Relaxed structures from a DFT study of the aqueous equilibrium [In(C2H3O2)(H2O)5]²⁺ + C2H3O2⁻ ⇌ [In(C2H3O2)2(H2O)4]⁺ + H2O; ligand, in any protonation state: acetate

They can include metastable forms and fragments. Learned potentials proposed many of the starting structures.

A dissolved species (4 C, 14 H, 1 In and 8 O atoms, charge +1, singlet), relaxed in B3LYP-D4 in a continuum of water:
27
pbc="F F F"
In 0.601 -0.176 0.527
O -0.195 1.782 0.244
C 0.036 2.586 -0.741
C -0.684 3.909 -0.674
O 0.799 2.32 -1.694
H -0.362 4.447 0.231
H -0.478 4.519 -1.562
H -1.767 3.731 -0.581
O -1.032 -1.151 -0.47
C -1.279 -2.416 -0.535
C -2.525 -2.795 -1.294
O -0.557 -3.295 -0.012
H -2.661 -3.883 -1.316
H -3.396 -2.319 -0.818
H -2.459 -2.404 -2.321
O 1.792 -0.046 -1.34
O 1.42 -2.126 1.14
O -0.49 -0.193 2.49
O 2.295 0.731 1.696
H 2.753 -0.059 -1.198
H 1.545 0.891 -1.633
H 0.736 -2.751 0.718
H 2.284 -2.334 0.747
H -1.239 0.427 2.525
H -0.855 -1.061 2.737
H 3.048 0.133 1.841
H 2.668 1.535 1.294

A dissolved species (4 C, 12 H, 1 In and 7 O atoms, charge +1, singlet), relaxed in B3LYP-D4 in a continuum of water:
24
pbc="F F F"
In -0.07 0.176 -0.239
O 1.656 -0.468 1.103
C 2.504 0.156 0.391
C 3.954 0.193 0.764
O 2.08 0.778 -0.637
H 4.583 0.238 -0.134
H 4.127 1.113 1.347
H 4.22 -0.67 1.387
O -2.297 -0.112 -0.528
C -2.403 -0.82 0.527
C -3.738 -1.345 0.958
O -1.352 -1.042 1.204
H -4.3 -1.709 0.087
H -4.306 -0.508 1.397
H -3.629 -2.136 1.71
O -0.445 1.986 1.034
O -0.397 1.546 -1.999
O 0.256 -1.635 -1.529
H -0.006 1.946 1.902
H -0.502 -1.862 -2.095
H -1.169 1.318 -2.546
H 0.358 1.608 -2.609
H -0.15 2.819 0.627
H 1.024 -1.57 -2.122

A dissolved species (4 C, 10 H, 1 In and 6 O atoms, charge +1, singlet), relaxed in B3LYP-D4 in a continuum of water:
21
pbc="F F F"
In 0.008 0.019 -0.515
O 1.199 -1.306 0.861
C 2.225 -0.567 0.723
C 3.517 -0.896 1.398
O 2.127 0.454 -0.041
H 4.088 0.017 1.609
H 3.34 -1.473 2.314
H 4.106 -1.518 0.703
O -2.135 -0.42 -0.201
C -2.248 0.471 0.71
C -3.569 0.728 1.361
O -1.213 1.144 1.014
H -4.123 -0.212 1.483
H -3.439 1.237 2.324
H -4.15 1.381 0.689
O -0.115 1.716 -1.92
O 0.178 -1.454 -2.149
H 0.46 1.641 -2.703
H -1.01 1.894 -2.26
H 1.089 -1.623 -2.452
H -0.335 -1.234 -2.947

A dissolved species (4 C, 12 H, 1 In and 7 O atoms, charge +1, singlet), relaxed in B3LYP-D4 in a continuum of water:
24
pbc="F F F"
In -0.073 0.213 -0.198
O 1.648 -0.487 1.13
C 2.502 0.136 0.425
C 3.964 0.092 0.744
O 2.081 0.796 -0.581
H 4.474 -0.477 -0.05
H 4.375 1.112 0.733
H 4.147 -0.386 1.713
O -2.299 -0.053 -0.516
C -2.415 -0.804 0.508
C -3.75 -1.369 0.885
O -1.369 -1.054 1.185
H -4.121 -1.986 0.052
H -4.463 -0.542 1.024
H -3.686 -1.971 1.798
O -0.445 1.982 1.13
O -0.385 1.648 -1.911
O 0.255 -1.554 -1.55
H 0.009 1.925 1.989
H -0.513 -1.778 -2.104
H -1.153 1.446 -2.473
H 0.374 1.738 -2.511
H -0.165 2.828 0.739
H 1.006 -1.455 -2.161

A dissolved species (4 C, 16 H, 1 In and 9 O atoms, charge +1, singlet), relaxed in B3LYP-D4 in a continuum of water:
30
pbc="F F F"
In 0.034 0.015 0.068
O 1.279 0.972 -1.36
C 2.218 1.836 -1.146
C 2.924 2.327 -2.385
O 2.541 2.252 -0.015
H 3.37 1.468 -2.911
H 2.188 2.78 -3.067
H 3.703 3.057 -2.136
O -1.172 -1.127 1.388
C -2.406 -1.487 1.24
C -2.974 -2.292 2.382
O -3.103 -1.207 0.244
H -2.927 -1.692 3.304
H -2.354 -3.187 2.542
H -4.012 -2.585 2.182
O -1.704 0.242 -1.42
O 0.192 -1.913 -1.337
O 1.054 1.106 1.805
O 1.795 -1.369 0.751
O -1.112 2.002 0.528
H -1.545 -0.187 -2.276
H -2.383 -0.321 -0.939
H 0.418 -1.684 -2.254
H -0.656 -2.386 -1.395
H 1.731 1.622 1.272
H 1.553 0.53 2.408
H 1.874 -2.092 0.105
H 2.661 -0.929 0.762
H -1.166 2.218 1.473
H -2.022 2.03 0.19

A dissolved species with 12 outer waters (4 C, 36 H, 1 In and 19 O atoms, charge +1, singlet), relaxed in B3LYP-D4 in a continuum of water:
60
pbc="F F F"
In 0.141 -0.234 0.329
O 1.853 -1.29 1.393
C 2.742 -0.469 0.989
C 4.165 -0.619 1.427
O 2.367 0.481 0.24
H 4.836 -0.004 0.816
H 4.228 -0.289 2.477
H 4.462 -1.676 1.392
O -2.136 -0.403 0.2
C -2.204 -1.396 0.995
C -3.531 -1.955 1.403
O -1.116 -1.865 1.448
H -4.243 -1.901 0.569
H -3.921 -1.328 2.222
H -3.431 -2.985 1.766
O -0.215 1.058 2.062
O -0.11 1.488 -1.076
O 0.335 -1.623 -1.338
H 0.605 1.259 2.613
H -0.479 -1.576 -1.931
H -0.869 1.396 -1.728
H 0.718 1.661 -1.592
H -0.597 1.925 1.769
H 1.089 -1.387 -1.959
O 0.178 -1.169 -5.175
H 0.266 -1.908 -5.798
H 0.047 -0.387 -5.735
O 2.354 1.652 -2.205
H 2.72 1.384 -1.335
H 2.844 2.441 -2.482
O 2.138 -0.956 -3.164
H 1.534 -0.994 -3.938
H 2.28 0 -2.991
O 2.342 -0.515 5.249
H 2.16 -1.358 4.753
H 1.71 -0.512 5.984
O -2.251 1.277 -2.598
H -2.335 1.897 -3.361
H -2.883 1.576 -1.903
O -2.383 2.919 -4.793
H -3.283 3.035 -5.137
H -2.072 3.822 -4.619
O -0.769 -3.449 3.663
H -0.987 -2.899 2.874
H -1.294 -3.07 4.384
O -1.666 -1.384 -3.048
H -1.963 -0.454 -2.908
H -1.118 -1.345 -3.861
O -3.63 1.868 -0.262
H -2.984 2.496 0.12
H -3.265 0.995 0.001
O 1.925 -2.733 3.744
H 0.984 -3.02 3.8
H 1.979 -2.281 2.872
O -1.296 3.186 0.77
H -0.782 2.855 0.001
H -1.031 4.11 0.895
O 1.929 1.525 3.51
H 2.066 0.796 4.173
H 1.85 2.336 4.035

A dissolved species with 12 outer waters (4 C, 38 H, 1 In and 20 O atoms, charge +1, singlet), relaxed in B3LYP-D4 in a continuum of water:
63
pbc="F F F"
In -0.094 0.209 -0.948
O -1.321 1.945 -1.367
C -1.056 2.975 -2.082
C -2.041 4.113 -1.992
O -0.033 3.079 -2.805
H -1.922 4.59 -1.005
H -1.862 4.858 -2.777
H -3.071 3.732 -2.05
O -1.43 -1.019 -2.163
C -1.725 -2.258 -1.964
C -2.893 -2.8 -2.745
O -1.08 -2.989 -1.178
H -3.114 -3.835 -2.46
H -3.775 -2.162 -2.581
H -2.653 -2.756 -3.819
O 1.162 0.752 -2.685
O 1.114 -1.602 -0.714
O -1.469 -0.042 0.739
O 1.355 1.243 0.386
H 2.104 0.835 -2.375
H 0.84 1.685 -2.869
H 0.447 -2.336 -0.744
H 1.765 -1.762 0.025
H -1.584 0.852 1.188
H -1.144 -0.664 1.447
H 1.502 0.787 1.26
H 1.097 2.191 0.587
O 0.611 3.747 0.834
H 0.92 4.263 0.043
H 1.037 4.163 1.599
O -0.199 -4.388 2.399
H -0.343 -3.418 2.474
H -0.754 -4.684 1.638
O -0.528 -1.62 2.697
H -1.048 -1.466 3.501
H 0.324 -1.146 2.844
O 1.451 5.013 -1.43
H 1.042 4.401 -2.08
H 2.407 4.914 -1.555
O -0.39 1.535 4.209
H 0.306 0.962 3.848
H 0.087 2.221 4.701
O -1.648 2.341 1.891
H -1.228 2.139 2.761
H -0.985 2.892 1.427
O 2.928 -2.109 1.172
H 3.833 -2.033 0.835
H 2.816 -3.054 1.482
O 1.821 -0.174 2.631
H 2.404 0.185 3.316
H 2.341 -0.893 2.182
O 2.443 -4.616 1.936
H 1.464 -4.582 2.123
H 2.855 -4.877 2.774
O 3.515 0.937 -1.371
H 4.057 1.729 -1.509
H 2.94 1.145 -0.603
O -1.689 -5.229 0.213
H -1.574 -4.445 -0.379
H -2.64 -5.27 0.397
O -2.59 0.52 -4.162
H -2.205 -0.035 -3.447
H -2.901 1.314 -3.703

A dissolved species with 12 outer waters (4 C, 40 H, 1 In and 21 O atoms, charge +1, singlet), relaxed in B3LYP-D4 in a continuum of water:
66
pbc="F F F"
In -0.122 0.124 0.109
O 0.821 1.823 -0.846
C 1.873 2.443 -0.418
C 2.574 3.324 -1.421
O 2.291 2.36 0.756
H 2.624 2.828 -2.4
H 1.981 4.245 -1.544
H 3.577 3.594 -1.07
O -1.119 -1.481 1.16
C -2.324 -1.89 0.948
C -2.826 -2.973 1.867
O -3.049 -1.445 0.03
H -2.587 -2.726 2.911
H -2.298 -3.908 1.621
H -3.905 -3.124 1.744
O -1.843 0.419 -1.399
O 0.044 -1.548 -1.535
O 0.623 0.833 2.157
O 1.993 -0.667 0.185
O -1.622 1.623 1.037
H -1.601 0.13 -2.318
H -2.444 -0.281 -1.018
H -0.107 -1.251 -2.461
H 0.817 -2.152 -1.528
H 1.365 1.427 1.873
H 0.976 0.186 2.822
H 2.196 -1.477 -0.331
H 2.537 -0.727 1.015
H -1.457 1.67 1.991
H -2.611 1.674 0.901
O 4.766 1.471 1.62
H 3.946 1.905 1.291
H 5.092 2.05 2.325
O -0.629 3.41 -2.663
H -1.583 3.287 -2.47
H -0.169 2.845 -2.005
O -4.237 2.015 0.637
H -4.761 1.182 0.565
H -4.135 2.341 -0.282
O 0.577 -3.086 2.712
H 1.386 -3.315 2.205
H 0.003 -2.577 2.098
O 2.314 -3.087 -1.124
H 2.65 -3.42 -0.255
H 3.064 -3.125 -1.737
O 0.091 1.912 -4.808
H -0.203 2.529 -4.087
H -0.339 2.234 -5.615
O 1.534 -0.936 3.992
H 1.282 -0.85 4.923
H 1.144 -1.79 3.658
O 3.06 -3.543 1.448
H 3.474 -2.698 1.734
H 3.632 -4.251 1.782
O -3.285 2.683 -1.936
H -3.86 2.532 -2.702
H -2.825 1.823 -1.78
O 3.673 -0.953 2.276
H 4.15 -0.097 2.15
H 3.086 -0.842 3.055
O -5.541 -0.43 0.537
H -4.724 -0.938 0.327
H -6.127 -0.566 -0.223
O -0.888 -0.375 -3.796
H -1.46 -0.828 -4.433
H -0.531 0.434 -4.254

A dissolved species with 12 outer waters (4 C, 40 H, 1 In and 21 O atoms, charge +1, singlet), relaxed in B3LYP-D4 in a continuum of water:
66
pbc="F F F"
In -1.346 0.43 0.056
O -2.261 2.37 -0.162
C -1.76 3.503 0.179
C -2.473 4.722 -0.352
O -0.737 3.627 0.895
H -3.554 4.633 -0.173
H -2.085 5.64 0.105
H -2.323 4.765 -1.443
O -3.119 -0.919 -0.346
C -3.162 -2.165 -0.596
C -4.465 -2.741 -1.091
O -2.167 -2.938 -0.471
H -4.361 -2.936 -2.172
H -4.666 -3.702 -0.598
H -5.3 -2.047 -0.936
O 0.49 1.265 -1.043
O -0.291 -1.441 0.415
O -2.647 0.29 1.984
O -0.035 1.228 1.761
H 0.911 0.625 -1.674
H 1.241 1.694 -0.574
H -0.913 -2.159 0.059
H 0.62 -1.556 0.013
H -2.135 0.04 2.798
H -3.313 -0.403 1.85
H 0.916 0.95 1.631
H -0.106 2.202 1.572
O -1.763 0.421 -2.246
H -1.395 -0.367 -2.73
H -1.31 1.183 -2.639
O 1.727 -0.514 -2.673
H 1.988 -1.107 -1.933
H 0.954 -0.947 -3.106
O 2.864 2.529 -0.221
H 3.149 2.37 -1.151
H 2.49 3.44 -0.172
O -0.922 -0.091 4.047
H -0.441 0.524 3.452
H -0.468 -0.944 3.887
O 3.506 1.66 -2.781
H 2.87 0.916 -2.867
H 3.3 2.254 -3.519
O 2.482 -3.858 1.485
H 2.063 -4.692 1.221
H 1.837 -3.429 2.094
O 2.253 -1.74 -0.284
H 2.429 -2.559 0.236
H 2.475 -0.987 0.32
O -1.21 -4.084 -2.755
H -0.426 -4.61 -2.537
H -1.585 -3.806 -1.886
O -0.623 -1.596 -3.639
H -0.811 -2.533 -3.361
H -0.812 -1.557 -4.589
O 0.748 -2.213 2.991
H 1.504 -1.635 3.234
H 0.393 -1.86 2.149
O 2.474 0.39 1.383
H 2.864 1.196 0.978
H 2.876 0.213 2.259
O 1.53 4.931 0.013
H 1.853 5.539 0.695
H 0.681 4.577 0.365
O 2.958 -0.663 3.863
H 2.784 -0.149 4.667
H 3.755 -1.18 4.063
